Relaxed surfaces of Lu2SnS5 (Imm2)

Miller indices refer to the conventional cell with roughly a = 3.9 Å, b = 19.4 Å, c = 5.4 Å. A slab's termination, or an adsorbate's site, needn't be the most stable one. Unless it was free, the lattice is the bulk crystal's, which may come from another functional.

A (010) slab (8 Lu, 20 S and 4 Sn atoms), relaxed in r2SCAN:
32
Lattice="3.9146 0 0 0 10.6088 0 0 0 34.53" pbc="T T F"
S 1.957 2.466 7.052
Sn 0 2.467 8.498
S 0 0.263 9.538
S 0 4.673 9.535
Lu 1.957 5.069 11.334
Lu 1.957 10.474 11.337
S 1.957 7.772 11.609
S 1.957 2.468 11.807
S 0 5.13 13.182
S 0 10.421 13.184
Lu 0 7.789 13.49
Lu 0 2.488 13.603
S 1.957 7.547 15.308
S 1.957 2.234 15.392
Sn 1.957 3.729 17.265
S 0 5.156 17.265
Sn 1.957 8.959 17.265
S 0 10.387 17.265
S 1.957 2.234 19.138
S 1.957 7.547 19.222
Lu 0 2.488 20.927
Lu 0 7.789 21.04
S 0 5.13 21.348
S 0 10.421 21.346
S 1.957 2.468 22.723
S 1.957 7.772 22.921
Lu 1.957 5.069 23.196
Lu 1.957 10.474 23.193
S 0 0.263 24.992
S 0 4.673 24.995
Sn 0 2.467 26.032
S 1.957 2.466 27.478

A (010) slab (4 Lu, 10 S and 2 Sn atoms), relaxed in r2SCAN with the first 6 atoms held:
16
Lattice="3.9146 0 0 0 5.3044 0 0 0 32.6093" pbc="T T F"
S 1.957 2.353 13.423
Sn 1.957 3.798 15.344
S 0 5.227 15.344
S 1.957 2.353 17.265
Lu 0 2.6 19.071
S 0 5.236 19.432
S 0 5.229 7.771
Lu 1.957 5.234 9.416
S 1.957 2.582 9.804
S 0 5.235 11.356
Lu 0 2.598 11.602
S 1.957 2.584 20.901
Lu 1.957 5.249 21.251
S 0 5.068 23.048
S 1.957 2.616 25.046
Sn 0 1.098 25.1

A (010) slab (4 Lu, 10 S and 2 Sn atoms), relaxed in r2SCAN with the first 6 atoms held:
16
Lattice="3.9146 0 0 0 5.3044 0 0 0 32.6093" pbc="T T F"
S 1.957 2.353 13.423
Sn 1.957 3.798 15.344
S 0 5.227 15.344
S 1.957 2.353 17.265
Lu 0 2.6 19.071
S 0 5.236 19.432
S 0 5.212 7.758
Lu 1.957 5.231 9.416
S 1.957 2.577 9.8
S 0 5.232 11.351
Lu 0 2.595 11.601
S 1.957 2.583 20.9
Lu 1.957 5.249 21.252
S 0 5.06 23.051
S 1.957 2.648 24.958
Sn 0 1.132 25.079
